Relaxed structures from a DFT study of gaseous FeCl2(CO)2; name: dicarbonyldichloroiron

They can include metastable forms and fragments. An ion may have rearranged or come apart. Learned potentials proposed many of the starting structures.

The neutral form of FeCl2(CO)2 (2 C, 2 Cl, 1 Fe and 2 O atoms, quintet), relaxed in ωB97X-D3(BJ):
7
pbc="F F F"
Fe -0.548 -0.508 -0.211
Cl -0.732 -1.999 1.371
Cl -1.343 0.071 -2.158
C -0.716 1.337 0.898
O -0.913 2.274 1.479
C 1.581 -0.531 -0.573
O 2.671 -0.644 -0.806

The cation of FeCl2(CO)2 (2 C, 2 Cl, 1 Fe and 2 O atoms, charge +1, sextet), relaxed in ωB97X-D3(BJ):
7
pbc="F F F"
Fe -0.455 -0.423 -0.172
Cl -0.906 -1.944 1.178
Cl -1.366 -0.168 -2.028
C -0.78 1.481 0.936
O -1.017 2.414 1.494
C 1.725 -0.602 -0.583
O 2.799 -0.758 -0.824

The anion of FeCl2(CO)2 (2 C, 2 Cl, 1 Fe and 2 O atoms, charge -1, quartet), relaxed in ωB97X-D3(BJ):
7
pbc="F F F"
Fe -0.397 -0.562 -0.286
Cl -0.663 -2.439 0.996
Cl -1.272 -0.315 -2.386
C -0.758 1.008 0.773
O -0.889 1.956 1.399
C 1.452 -0.019 -0.275
O 2.526 0.37 -0.222
